Trigonal PbBiSbB2O7 from first principles

PbBiSbB2O7 was built from BaSb2B2O7 (R32; itself a constructed crystal) by replacing 50% of the Sb by Bi in an ordered pattern, then replacing Ba by Pb.

The geometry is from HSE06 (VASP, 520 eV cutoff) under symmetry constraints. Values from r2SCAN (VASP) and the machine-learned potential MACE-MPA-0 follow a separate relaxation.

Computing times, on virtual CPUs of a shared Intel Xeon server
Method | k-points | One run
HSE06 (VASP) | 3×3×3 | 6 min on 12 CPUs
r2SCAN (VASP) | 6×6×6 | 2.9 min on 2 CPUs
SCAN (VASP) | 6×6×6 | 6.2 min on 1 CPU
TASK (VASP) | 6×6×6 | 4.6 min on 1 CPU
RS-DDH (VASP) | 3×3×3 | 3.8 min on 12 CPUs
MACE-MPA-0 | n/a | under 1 s on 1 CPU
One run is the wall time to compute the 12-atom cell from scratch, at fixed geometry with those k-points, plus any analysis of its bands, orbitals and charges, which differs between methods. One run of RS-DDH (VASP) leaves out the run for its permittivity. Semilocal runs correct the energies, forces and stresses of HSE06 (VASP) for a coarse k-mesh, and a single run's time leaves them out.

Spin-orbit coupling is left out of the properties listed below, though the crystal holds Bi, Pb and Sb. The HSE06 k-mesh is coarse, which can put its gap about 0.05 eV off.

data_PbBiSbB2O7
_symmetry_space_group_name_H-M 'R3'
_symmetry_Int_Tables_number 146
_cell_length_a 5.053
_cell_length_b 5.053
_cell_length_c 22.123
_cell_angle_alpha 90
_cell_angle_beta 90
_cell_angle_gamma 120
loop_
_atom_site_label
_atom_site_fract_x
_atom_site_fract_y
_atom_site_fract_z
B1 0 0 0.566
B2 0 0 0.4309
O1 0 0 0.4989
O2 0.2735 0.3683 0.2571
O3 0.042 0.6281 0.0744
Bi1 0 0 0.7934
Sb1 0 0 0.2117
Pb1 0 0 0.0048

Bi has 3 O at 2.08 Å; B has 4 O at 1.48 to 1.51 Å; Sb has 3 O at 1.95 Å.

Property | HSE06 | r2SCAN | MACE-MPA-0
Band gap (eV) | 2.93 | 2.29 | n/a
Formation energy (eV/atom) | −1.733 | −1.847 | −1.844
Volume per atom (Å³) | 13.59 | 13.55 | 13.94
Harmonic-mean electron mass (m_e) | 0.579 | 0.598 | n/a
Harmonic-mean hole mass (m_e) | 0.62 | 0.68 | n/a

In HSE06 the gap is indirect.

At 0 K, MACE-MPA-0 finds it unstable, with imaginary vibration at the zone centre (down to 30i cm⁻¹).